Relaxed structures: amorphous SiO2/HfO2 with an oxide layer of 75% Nb and 25% P

Each slab has the added oxide between SiO2 below and HfO2 above. Learned potentials melted, quenched and relaxed it. DFT then relaxed only its middle, for up to 12 steps.

A slab (Hf24Nb6O116P2Si24), relaxed in r2SCAN:
172
Lattice="10.5 0 0 0 10.5 0 0 0 30" pbc="T T F"
O 6.88 1.986 5.371
O 9.453 3.037 5.36
O 0.9 5.006 5.464
O 8.8 5.603 5.585
O 7.811 8.13 5.606
O 8.746 0.333 5.744
O 3.539 5.602 5.762
Si 8.409 1.913 5.947
O 6.226 5.941 5.864
O 4.389 0.881 6.023
Si 9.922 4.499 5.98
O 1.839 7.519 5.975
O 4.967 3.49 6.069
Si 2.026 5.938 6.228
Si 7.684 6.596 6.207
Si 5.539 1.998 6.293
O 10.185 8.838 6.293
O 2.057 10.131 6.275
Si 4.941 5.082 6.38
Si 8.664 9.329 6.354
Si 1.22 8.806 6.717
Si 3.386 0.126 7.064
O 8.416 2.32 7.518
O 10.035 4.465 7.609
O 5.978 1.661 7.839
O 1.813 5.718 7.829
O 7.998 6.759 7.822
O 3.985 9.291 7.75
O 8.048 9.364 7.874
O 4.933 5.23 7.984
O 3.024 1.074 8.308
O 1.264 8.725 8.339
O 1.68 3.224 8.406
Si 0.859 4.606 8.523
O 5.887 7.891 8.533
Si 7.259 2.281 8.633
Si 7.469 8.053 8.674
Si 4.512 8.521 9.051
Si 2.862 2.419 9.166
O 6.878 3.747 9.152
Si 5.378 4.324 9.232
O 4.301 3.134 9.314
O 10.153 0.221 9.486
O 3.689 7.258 9.683
Si 0.688 9.465 9.655
O 7.698 1.265 9.807
O 0.383 5.052 10.02
O 7.862 8.01 10.223
O 4.476 9.512 10.407
O 1.94 10.042 10.448
O 5.396 5.32 10.501
O 10.449 8.317 10.525
Si 9.054 0.809 10.566
O 2.833 5.016 10.635
O 2.373 2.138 10.652
Si 4.025 6.102 10.773
O 9.558 2.161 11.292
Si 1.369 5.075 11.299
Si 9.019 8.463 11.268
Si 3.196 9.81 11.399
O 8.777 10.049 11.587
O 1.203 3.694 12.16
Si 2.3 2.132 12.262
O 1.357 6.347 12.325
O 4.023 6.547 12.324
O 3.344 0.638 12.359
O 9.041 7.435 12.522
O 2.721 8.691 12.456
Si 10.244 2.797 12.621
O 9.552 4.456 12.695
O 0.924 1.609 12.988
Si 2.664 7.175 12.962
O 3.395 2.856 13.247
O 5.995 1.315 13.419
Nb 9.272 5.972 13.742
O 9.22 2.321 13.903
Nb 4.422 1.42 14.058
O 7.401 6.278 14.297
O 2.621 7.073 14.541
O 10.401 6.708 14.952
O 3.872 10.4 15.097
P 8.958 2.938 15.282
O 9.336 4.398 15.288
O 8.974 10.109 15.32
O 7.403 2.843 15.576
O 5.172 5.071 15.771
Nb 6.481 6.554 15.85
O 5.235 7.87 15.791
O 4.767 2.333 15.885
O 6.528 10.266 15.999
O 0.735 9.165 16.119
Hf 1.534 7.132 16.151
P 7.889 9.696 16.279
O 9.609 2.074 16.355
Nb 5.922 3.556 16.534
O 7.711 8.141 16.581
Nb 0.073 0.211 16.668
Hf 4.552 9.557 16.673
O 1.605 1.26 16.767
O 7.351 5.189 16.974
O 2.047 5.436 16.986
O 2.978 8.332 17.093
O 8.547 10.08 17.695
O 0.72 7.339 18.413
O 5.841 9.806 18.429
O 3.523 3.221 18.483
O 6.073 3.545 18.52
O 3.423 10.445 18.509
O 0.68 10.368 18.599
Hf 2.187 1.635 18.708
O 0.928 3.303 18.685
O 6.035 6.909 18.654
Hf 2.306 4.907 18.823
O 8.574 6.886 18.853
Hf 7.431 8.561 18.921
Hf 7.376 5.273 18.994
Hf 2.289 8.633 18.993
O 3.124 6.767 19.173
O 9.041 1.657 19.993
O 8.995 4.78 20.006
Nb 4.851 3.161 20.125
Hf 10.2 6.962 20.064
Hf 4.913 10.383 20.133
Hf 10.184 3.246 20.227
O 8.95 8.859 20.233
Hf 10.048 0.007 20.274
O 3.694 1.648 20.338
Hf 4.777 6.841 20.26
O 3.882 4.817 20.387
O 3.772 8.737 20.437
O 1.005 5.254 20.518
O 1.093 1.547 20.614
O 6.133 1.715 20.626
O 6.285 5.194 20.675
O 0.986 8.63 20.657
O 6.303 8.647 20.657
O 5.126 3.393 22.295
O 10.376 3.388 22.287
O 5.126 6.893 22.294
O 10.374 6.892 22.287
O 5.128 10.396 22.294
O 10.377 10.393 22.291
O 2.406 3.395 22.482
O 7.655 3.396 22.488
O 2.406 6.893 22.486
O 7.656 6.897 22.494
O 2.407 10.392 22.485
O 7.657 10.398 22.489
Hf 1.292 1.643 22.768
Hf 6.541 1.646 22.778
Hf 1.294 5.142 22.769
Hf 6.544 5.146 22.779
Hf 1.294 8.643 22.77
Hf 6.544 8.647 22.777
Hf 3.877 3.393 23.877
Hf 9.131 3.393 23.875
Hf 3.88 6.892 23.878
Hf 9.133 6.893 23.878
Hf 3.879 10.393 23.877
Hf 9.131 10.395 23.877
O 10.429 1.644 24.247
O 10.429 5.141 24.244
O 5.178 8.643 24.25
O 10.43 8.638 24.246
O 2.734 1.645 24.294
O 5.177 1.643 24.254
O 7.986 1.647 24.302
O 2.735 5.143 24.299
O 5.178 5.144 24.253
O 7.988 5.144 24.305
O 2.735 8.644 24.3
O 7.987 8.649 24.304

A slab (Hf24Nb6O116P2Si24), relaxed in r2SCAN:
172
Lattice="10.5 0 0 0 10.5 0 0 0 30" pbc="T T F"
O 8.882 0.385 5.005
O 0.942 1.291 5.099
O 3.593 0.827 5.233
O 0.524 9.231 5.228
O 6.196 0.616 5.318
O 0.556 6.672 5.46
Si 10.387 0.167 5.585
O 2.601 3.229 5.741
Si 2.325 1.642 5.842
O 7.774 2.646 5.798
Si 7.65 1.052 5.851
O 9.667 4.363 5.957
O 2.803 8.039 5.964
O 5.389 7.23 6.147
Si 1.197 8.036 6.081
Si 4.857 0.524 6.216
O 7.023 5.058 6.221
Si 0.125 5.529 6.526
Si 8.195 3.984 6.577
O 4.294 5.002 6.552
Si 5.708 5.776 6.809
Si 4.173 8.086 6.825
O 4.696 9.592 6.917
Si 2.924 4.26 6.956
O 10.269 0.291 7.196
O 1.544 5.079 7.186
O 7.701 0.554 7.403
O 2.305 1.253 7.445
O 4.858 1.587 7.474
O 9.619 6.216 7.62
O 0.794 8.129 7.678
O 8.791 8.791 8.1
Si 8.999 10.402 8.106
O 8.339 3.732 8.174
O 3.883 7.493 8.319
Si 3.509 1.893 8.351
O 3.242 3.494 8.361
O 5.988 5.991 8.397
Si 9.894 7.629 8.356
Si 4.965 6.863 9.368
O 9.208 0.414 9.596
O 3.508 1.162 9.8
Si 8.572 3.757 9.755
O 10.202 7.468 9.93
O 10.191 3.74 10.005
O 5.698 8.1 10.147
O 7.806 2.475 10.384
O 4.113 5.89 10.377
O 7.906 5.027 10.495
Si 8.202 0.958 10.741
O 6.843 0.063 10.828
O 2.272 3.093 10.827
Si 0.868 3.851 11.112
O 8.135 8.423 11.087
Si 2.739 1.583 11.165
O 1.446 5.363 11.172
Si 6.634 8.97 11.16
Si 9.577 7.779 11.384
O 1.328 0.851 11.534
Si 2.978 5.776 11.526
O 2.726 7.376 11.945
Si 7.944 5.536 12.039
O 9.146 0.977 12.054
O 9.305 6.406 12.194
O 10.45 8.749 12.324
O 3.791 1.457 12.4
O 0.27 3.096 12.441
O 6.592 6.355 12.377
Si 0.127 1.468 12.495
O 6.055 8.89 12.686
O 3.436 4.944 12.846
O 8.074 4.341 13.108
P 2.785 7.846 13.409
O 2.663 9.342 13.496
Si 4.116 1.927 13.908
O 5.232 3.143 13.948
O 0.383 0.821 13.956
O 4.011 7.134 14.002
Nb 6.114 7.458 13.954
Hf 0.537 9.363 14.066
O 1.558 7.332 14.229
O 2.859 2.81 14.466
O 8.208 1.982 14.593
Hf 7.072 3.641 14.579
O 7.752 7.181 14.701
Nb 3.928 4.87 14.752
O 5.742 5.452 14.823
O 4.702 0.8 14.898
O 9.491 8.915 15.204
O 1.906 5.022 15.524
O 5.581 8.589 15.458
O 10.444 2.822 16.228
O 1.522 9.064 16.163
O 7.514 0.12 16.257
Nb 8.918 1.743 16.311
Hf 1.925 3.026 16.297
O 3.994 3.905 16.42
O 3.779 6.479 16.441
Hf 1.569 6.797 16.365
Nb 8.674 7.758 16.413
Nb 5.713 0.248 16.483
O 2.19 0.991 16.523
O 7.659 3.414 16.488
O 10.093 6.592 16.587
O 10.32 0.278 16.867
P 1.278 10.362 17.015
O 6.912 6.979 17.161
Nb 5.225 7.673 17.298
O 5.741 1.728 17.505
O 5.103 9.49 17.827
O 8.667 8.622 18.073
O 8.463 1.709 18.282
O 2.186 3.505 18.261
Hf 3.747 5.054 18.252
O 1.898 6.413 18.3
O 1.661 10.002 18.436
Hf 7.005 3.298 18.476
O 8.395 4.716 18.648
O 4.599 6.854 18.817
O 5.358 4.229 18.855
O 10.126 7.11 20.126
Hf 8.573 8.513 20.083
Hf 8.827 1.204 20.215
Hf 1.766 3.166 20.245
O 0.293 1.795 20.285
O 3.044 4.96 20.295
Hf 9.022 5.355 20.301
Hf 1.586 6.584 20.29
O 10.025 9.925 20.334
O 2.884 1.406 20.412
Hf 1.518 10.347 20.407
O 7.488 2.889 20.481
O 0.448 4.726 20.543
O 7.41 10.183 20.489
O 7.507 6.777 20.575
O 2.413 8.453 20.56
O 4.895 3.163 21.73
O 4.844 10.139 21.736
O 4.857 6.691 21.757
O 8.363 1.366 22.214
O 8.313 4.855 22.166
Hf 3.87 8.412 22.25
O 8.335 8.472 22.216
Hf 3.935 1.413 22.268
O 2.422 3.212 22.256
Hf 3.953 4.919 22.285
O 2.382 6.567 22.271
O 2.38 10.238 22.309
Hf 6.825 3.162 22.554
Hf 6.824 6.666 22.553
Hf 6.825 10.163 22.557
O 5.935 1.413 23.179
O 10.41 3.153 23.21
O 5.936 4.913 23.172
O 10.409 6.659 23.213
O 5.934 8.413 23.18
O 10.409 10.157 23.222
Hf 9.346 1.411 23.926
Hf 9.348 4.912 23.914
Hf 9.347 8.412 23.922
O 2.987 1.409 24.1
Hf 1.66 3.158 24.147
O 2.989 4.913 24.098
Hf 1.661 6.66 24.149
O 2.991 8.412 24.11
Hf 1.662 10.157 24.152
O 8.133 3.161 24.273
O 8.13 6.655 24.269
O 8.13 10.157 24.279
O 0.621 1.411 24.995
O 0.622 4.906 24.986
O 0.62 8.406 24.994

A slab (Hf24Nb6O116P2Si24), relaxed in r2SCAN:
172
Lattice="10.5 0 0 0 10.5 0 0 0 30" pbc="T T F"
O 8.595 2.858 5.307
O 0.786 3.398 5.483
O 10.207 0.818 5.571
O 5.875 2.416 5.628
O 2.65 5.409 5.646
O 3.262 2.797 5.782
O 1.741 9.798 5.847
Si 10.053 2.413 5.909
O 3.583 8.041 5.855
O 4.184 0.282 6.067
Si 7.246 3.088 6.208
Si 2.167 3.931 6.187
Si 4.482 1.883 6.312
O 9.866 8.601 6.266
O 5.073 6.066 6.419
Si 3.209 9.513 6.443
Si 0.245 10.005 6.381
O 7.181 4.684 6.491
Si 3.532 6.531 6.459
O 7.477 7.368 6.457
Si 6.567 6.095 6.994
Si 8.673 8.107 7.29
O 10.048 2.59 7.519
O 7.49 2.323 7.617
O 2.063 4.099 7.821
O 4.572 2.184 7.902
O 2.935 6.519 7.98
O 3.147 9.309 8.045
O 0.291 10.341 7.972
O 8.343 9.506 8.084
Si 8.811 2.454 8.539
O 6.499 6.269 8.615
O 8.938 7.068 8.559
Si 2.335 5.307 8.892
Si 9.527 10.202 8.981
O 5.309 10.427 9.153
Si 4.902 1.521 9.314
Si 3.75 9.934 9.393
O 8.974 1.13 9.467
O 8.915 3.722 9.493
Si 7.673 6.764 9.64
O 1.193 6.055 9.748
O 3.336 1.054 9.814
O 3.145 4.391 9.964
O 10.087 9.245 10.122
O 5.764 2.398 10.366
O 7.329 8.045 10.598
O 7.762 5.572 10.72
O 3.249 9.332 10.78
Si 8.796 4.361 10.975
Si 0.88 6.03 11.351
Si 2.848 3.917 11.505
O 10.099 5.106 11.522
Si 10.413 8.999 11.679
O 2.282 2.379 11.759
Nb 2.703 0.438 11.881
O 0.615 7.541 11.88
Si 5.322 2.538 11.96
O 8.458 3.223 12.046
O 4.358 3.814 12.051
O 2.057 5.199 12.123
O 0.977 10.186 12.073
Si 7.449 8.559 12.159
O 4.704 1.087 12.273
O 8.97 9.105 12.396
O 6.268 9.648 12.439
O 6.236 2.905 13.281
O 7.296 7.421 13.299
O 3.415 10.067 13.385
Si 5.105 10.081 13.559
O 0.389 3.237 13.726
O 9.588 0.859 13.806
Nb 9.235 2.886 13.832
O 6.019 5.317 13.815
P 5.671 3.942 14.351
O 5.084 8.54 14.393
O 5.662 0.55 14.723
O 4.192 3.81 14.739
O 8.745 4.601 14.665
Nb 6.157 7.116 14.8
O 0.25 9.141 15.431
Nb 9.735 0.292 15.542
O 10.185 6.642 15.535
O 2.369 7.435 15.628
O 8.535 2.065 15.682
O 6.374 3.529 15.654
Si 9.439 5.254 15.962
Si 0.782 7.717 15.96
O 7.989 10.105 16
O 0.653 1.476 16.095
Hf 6.674 1.367 16.196
O 5.219 5.999 16.187
O 7.148 7.707 16.283
O 0.142 4.29 16.478
Hf 4.354 4.038 16.834
O 3.372 9.678 16.912
O 4.907 2.057 17.081
O 2.648 2.943 17.166
O 8.393 5.503 17.167
Nb 3.172 7.914 17.341
Nb 0.74 2.794 17.434
O 1.109 7.742 17.611
O 2.99 5.531 17.776
Hf 6.676 6.289 17.751
O 9.793 10.403 17.823
Hf 3.311 0.98 17.879
O 6.723 0.441 18.037
Hf 8.092 9.403 17.995
O 5.843 4.476 18.209
O 4.797 7.445 18.27
O 9.68 2.626 18.505
O 1.452 1.214 18.723
O 9.473 7.911 18.99
O 1.191 4.267 19.068
O 7.057 7.855 19.055
P 2.575 4.935 19.186
O 4.398 0.481 19.298
O 2.741 8.441 19.275
O 3.699 3.981 19.543
Hf 10.181 0.642 19.735
Hf 0.846 7.681 19.714
O 7.73 5.43 19.947
O 8.221 10.293 19.91
Hf 6.221 0.641 20.084
O 7.614 2.909 20.074
Hf 9.312 3.885 20.119
O 2.454 6.151 20.143
Hf 5.903 4.116 20.178
Hf 4.379 7.749 20.264
Hf 8.363 7.213 20.482
O 0.398 9.401 20.646
O 10.211 6.12 20.666
O 5.373 2.319 20.819
O 10.391 2.359 20.835
O 5.328 6.037 20.754
O 5.527 9.287 20.79
O 3.971 0.656 22.406
O 9.222 0.662 22.4
O 3.968 4.159 22.403
O 9.216 4.161 22.401
O 3.97 7.66 22.406
O 9.22 7.653 22.403
O 1.247 0.654 22.602
O 6.499 0.656 22.592
O 1.245 4.156 22.606
O 6.495 4.156 22.594
O 1.247 7.65 22.604
O 6.497 7.656 22.594
Hf 0.133 2.405 22.887
Hf 5.381 2.405 22.884
Hf 0.131 5.903 22.893
Hf 5.381 5.906 22.883
Hf 0.134 9.403 22.887
Hf 5.381 9.406 22.888
Hf 2.718 0.653 23.991
Hf 7.968 0.656 23.983
Hf 2.719 4.154 23.992
Hf 7.965 4.155 23.985
Hf 2.719 7.652 23.993
Hf 7.966 7.654 23.985
O 1.57 2.404 24.418
O 4.012 2.405 24.357
O 6.818 2.406 24.41
O 9.259 2.408 24.356
O 1.572 5.903 24.424
O 4.015 5.906 24.36
O 6.819 5.906 24.409
O 9.26 5.905 24.365
O 1.57 9.402 24.416
O 4.012 9.408 24.363
O 6.82 9.406 24.411
O 9.26 9.409 24.354

A slab (Hf24Nb6O116P2Si24), relaxed in r2SCAN:
172
Lattice="10.5 0 0 0 10.5 0 0 0 30" pbc="T T F"
O 2.804 2.815 5.282
O 8.186 3.61 5.263
O 5.684 2.677 5.43
O 4.209 0.537 5.493
O 9.304 6.249 5.52
O 7.726 0.898 5.647
O 0.268 4.088 5.603
O 0.856 7.983 5.705
Si 4.201 2.12 5.855
Si 7.235 2.443 5.938
Si 9.264 4.665 5.937
O 8.827 8.846 5.946
O 6.186 9.282 5.926
O 3.549 8.567 6.013
Si 1.425 3.113 6.174
Si 9.853 7.605 6.256
Si 4.667 9.713 6.314
Si 7.643 9.903 6.339
O 0.707 1.694 6.568
Si 2.077 8.446 6.688
O 1.689 9.894 7.293
O 4.124 2.274 7.461
O 8.797 4.752 7.491
O 7.365 2.613 7.56
O 1.978 3.761 7.559
Si 0.971 0.713 7.85
O 2.145 7.383 7.921
O 10.065 7.369 7.883
O 4.688 10.034 7.902
O 7.71 10.076 7.95
Si 2.926 2.761 8.428
Si 7.881 3.848 8.478
O 10.11 0.345 8.613
O 1.993 1.491 8.858
Si 0.854 7.152 8.886
O 6.638 4.603 9.126
Si 8.71 10.392 9.127
Si 4.689 10.07 9.506
O 8.795 3.149 9.623
O 3.486 3.595 9.647
O 0.941 5.723 9.615
O 5.976 9.208 10.003
O 4.85 1.061 10.137
O 0.614 8.265 10.06
O 3.363 9.38 10.134
O 6.551 6.758 10.45
O 8.461 10.258 10.637
Si 6.5 5.181 10.651
Si 8.953 3.593 11.204
Si 3.712 3.958 11.213
Si 0.988 5.295 11.208
Si 6.066 8.088 11.187
O 5.132 4.709 11.318
O 10.462 4.083 11.417
O 7.827 4.729 11.459
O 2.473 4.883 11.643
Si 0.643 8.131 11.71
Si 4.719 1.305 11.787
O 4.603 7.894 11.818
Si 3.492 9.078 11.775
O 3.761 2.578 12.032
O 8.693 2.337 12.126
O 0.494 6.569 12.06
O 7.246 8.53 12.187
Si 8.445 9.576 12.221
O 6.2 1.6 12.312
O 2.023 8.706 12.287
O 9.903 8.938 12.326
O 4.053 10.465 12.363
Si 7.583 1.707 13.144
O 8.183 0.202 13.299
O 4.378 8.567 14.369
O 7.465 2.573 14.462
O 4.038 5.372 14.754
O 4.445 0.808 14.876
O 6.695 6.793 15.038
O 10.068 3.071 15.607
O 4.698 3.162 15.79
Nb 4.54 9.381 15.849
O 6.534 9.958 15.893
P 4.04 1.751 15.996
O 2.534 1.945 16.014
P 4.053 4.664 16.03
Nb 8.315 3.075 16.131
O 9.574 9.983 16.134
O 2.571 9.604 16.273
O 2.699 4.459 16.728
O 7.697 4.754 16.682
Nb 6.734 6.534 16.722
Hf 1.131 3.159 16.982
Nb 0.862 9.853 17
O 7.983 1.575 17.11
O 5.057 5.186 17.121
Nb 7.907 9.933 17.089
O 5.139 8.027 17.16
O 4.603 1.11 17.267
O 7.879 8.02 17.254
O 0.367 8.172 17.449
O 0.432 1.25 17.469
O 10.422 4.634 17.656
O 6.613 10.077 18.77
O 6.455 6.397 18.988
O 1.234 9.943 19.022
O 9.19 10.003 19.011
O 1.247 3.021 19.063
O 6.401 3.001 19.077
O 3.925 2.995 19.153
O 4.042 9.916 19.229
Hf 5.189 1.274 19.324
O 9.257 2.97 19.335
O 1.143 6.383 19.265
O 9.206 6.409 19.284
O 3.944 6.48 19.256
Hf 5.146 8.164 19.314
Hf 5.184 4.701 19.393
Hf 10.467 1.266 19.504
Nb 10.444 4.789 19.516
Hf 10.494 8.089 19.466
Hf 7.811 9.979 20.599
Hf 2.603 2.958 20.67
Hf 7.736 2.965 20.653
Hf 2.572 6.456 20.706
Hf 7.746 6.472 20.658
O 6.634 8.266 20.718
Hf 2.622 9.944 20.665
O 6.642 1.166 20.808
O 1.437 1.204 20.869
O 1.362 4.642 20.931
O 6.615 4.74 20.887
O 1.432 8.246 20.897
O 9.162 1.125 21.118
O 3.958 1.232 21.065
O 3.921 4.69 21.101
O 9.143 4.724 21.114
O 3.936 8.206 21.119
O 9.153 8.266 21.085
O 2.772 2.953 22.781
O 8.023 2.961 22.784
O 2.777 6.459 22.78
O 8.025 6.458 22.786
O 2.775 9.965 22.785
O 8.027 9.958 22.785
O 0.051 2.959 22.981
O 5.301 2.957 22.978
O 0.053 6.457 22.974
O 5.303 6.459 22.982
O 0.052 9.958 22.983
O 5.305 9.959 22.976
Hf 4.186 1.207 23.269
Hf 9.438 1.208 23.269
Hf 4.19 4.707 23.264
Hf 9.437 4.708 23.269
Hf 4.191 8.21 23.266
Hf 9.439 8.207 23.269
Hf 1.524 2.957 24.368
Hf 6.771 2.957 24.369
Hf 1.525 6.456 24.364
Hf 6.775 6.457 24.372
Hf 1.525 9.958 24.37
Hf 6.774 9.958 24.368
O 2.817 1.209 24.744
O 8.066 1.21 24.74
O 2.819 4.707 24.734
O 8.068 4.71 24.744
O 2.819 8.21 24.736
O 8.069 8.208 24.742
O 0.376 1.208 24.796
O 5.625 1.207 24.795
O 0.378 4.71 24.794
O 5.627 4.708 24.793
O 0.378 8.205 24.795
O 5.628 8.211 24.797

A slab (Hf24Nb6O116P2Si24), relaxed in r2SCAN:
172
Lattice="10.5 0 0 0 10.5 0 0 0 30" pbc="T T F"
O 7.322 1.73 5.298
O 6.641 9.567 5.377
O 9.236 10.458 5.406
O 0.609 8.67 5.522
O 7.77 4.581 5.615
O 7.495 7.1 5.563
Si 7.697 0.242 5.85
O 1.306 0.767 5.766
O 10.034 6.24 5.829
O 2.22 6.694 6.023
O 4.83 7.526 5.965
Si 6.352 8.117 6.109
Si 0.179 10.134 6.061
O 3.028 2.708 6.236
Si 7.357 3.101 6.204
Si 8.454 5.959 6.205
O 4.219 4.967 6.325
Si 0.727 7.261 6.323
Si 3.73 6.478 6.59
O 5.844 3.1 6.821
Si 1.938 1.7 6.938
Si 4.263 3.494 6.992
O 8.655 2.882 7.133
O 7.672 0.173 7.484
O 0.671 2.4 7.739
O 6.643 8.289 7.692
O 0.143 10.117 7.691
O 8.443 6.073 7.839
O 0.541 7.594 7.923
O 2.887 0.908 8.024
O 3.634 6.554 8.187
Si 9.725 2.888 8.32
Si 7.491 9.409 8.493
O 3.903 3.24 8.585
Si 0.024 8.908 8.771
O 10.012 4.357 8.955
O 8.908 8.821 9.012
Si 3.66 1.773 9.177
Si 9 5.571 9.307
O 5.207 1.36 9.435
O 9.436 1.872 9.601
Si 3.62 6.502 9.749
O 6.723 9.811 9.877
O 0.848 9.181 10.074
O 9.936 6.546 10.23
O 2.768 5.248 10.309
O 7.808 5.109 10.351
O 5.121 6.485 10.372
O 2.935 7.797 10.425
Si 5.578 0.239 10.522
O 2.745 1.897 10.483
O 4.119 10.074 10.686
Si 9.789 1.638 11.183
Si 3.427 8.893 11.51
O 10.209 0.168 11.737
O 0.534 2.557 11.66
Si 0.583 9.331 11.661
Si 10.252 6.545 11.839
Si 2.123 2.353 11.883
Si 2.589 5.248 11.926
O 5.974 0.895 11.963
O 8.461 1.971 12.011
Si 7.636 5.249 11.992
Si 5.132 6.773 11.985
O 1.186 5.954 12.278
O 10.234 8.106 12.278
O 2.081 9.336 12.299
O 2.66 3.749 12.441
O 6.628 6.448 12.434
O 4.685 8.29 12.351
O 9.098 5.669 12.563
O 3.886 5.934 12.606
O 7.022 3.938 12.721
O 2.663 1.357 13.039
Nb 6.925 2.054 13.115
O 7.688 1.201 14.531
O 5.335 2.455 14.505
O 4.747 10.014 14.626
Nb 3.429 1.638 14.761
O 5.22 4.983 14.778
O 5.541 7.529 15.218
O 2.486 3.125 15.299
O 3.293 6.619 15.529
O 2.482 0.4 15.639
P 4.743 6.188 15.589
P 5.227 9.086 15.689
O 6.685 9.51 16.083
O 0.459 5.283 16.175
O 9.461 10.379 16.158
Nb 5.53 3.425 16.359
O 1.033 8.623 16.435
Nb 7.838 0.501 16.472
O 0.419 2.049 16.603
O 7.054 2.475 16.66
O 4.323 2.096 16.772
Hf 1.619 6.801 16.84
Hf 0.996 0.041 16.914
Nb 1.248 3.694 16.871
O 4.347 8.948 16.901
O 5.203 5.582 16.972
O 2.67 5.022 17.442
O 7.893 10.493 18.321
O 2.607 0.157 18.469
O 2.199 2.884 18.458
O 7.859 4.288 18.513
O 2.753 7.305 18.537
O 5.123 3.644 18.577
O 0.063 4.157 18.576
O 0.132 7.048 18.607
O 0.069 10.358 18.709
O 5.201 0.228 18.825
O 8.122 7.123 18.753
Hf 4.077 5.57 18.882
O 5.237 7.277 18.874
Hf 3.929 1.847 18.983
Hf 4.032 8.999 19.01
Hf 9.239 8.864 19.082
Nb 9.13 5.442 19.161
Hf 6.701 0.334 20.216
O 7.73 1.999 20.246
Hf 1.244 3.522 20.204
Hf 6.681 3.662 20.184
O 2.517 5.322 20.213
Hf 1.435 7.131 20.239
Hf 1.36 0.237 20.271
Hf 6.644 7.223 20.289
O 2.511 8.933 20.426
O 7.789 9.024 20.432
O 2.642 1.821 20.562
O 5.248 2.017 20.645
O 5.301 5.403 20.61
O 0.107 1.905 20.698
O 7.881 5.436 20.676
O 10.477 5.429 20.707
O 10.456 8.77 20.686
O 5.269 8.939 20.703
O 6.413 0.165 22.345
O 6.411 3.668 22.346
O 6.412 7.165 22.344
O 1.164 0.165 22.356
O 1.162 3.663 22.352
O 1.164 7.169 22.351
O 3.885 0.169 22.538
O 9.138 0.166 22.546
O 3.881 3.666 22.537
O 9.136 3.667 22.545
O 3.886 7.167 22.545
O 9.134 7.169 22.54
Hf 5.001 1.918 22.825
Hf 10.253 1.917 22.837
Hf 4.999 5.416 22.827
Hf 10.249 5.419 22.831
Hf 5.002 8.918 22.825
Hf 10.254 8.916 22.836
Hf 2.42 0.166 23.937
Hf 7.665 0.165 23.931
Hf 2.415 3.665 23.935
Hf 7.662 3.666 23.932
Hf 2.415 7.166 23.936
Hf 7.662 7.166 23.93
O 1.121 1.918 24.313
O 6.369 1.919 24.299
O 1.117 5.42 24.303
O 6.365 5.417 24.302
O 1.123 8.915 24.311
O 6.37 8.917 24.299
O 3.565 1.917 24.354
O 8.81 1.916 24.358
O 3.56 5.412 24.356
O 8.808 5.419 24.355
O 3.566 8.919 24.355
O 8.811 8.914 24.358
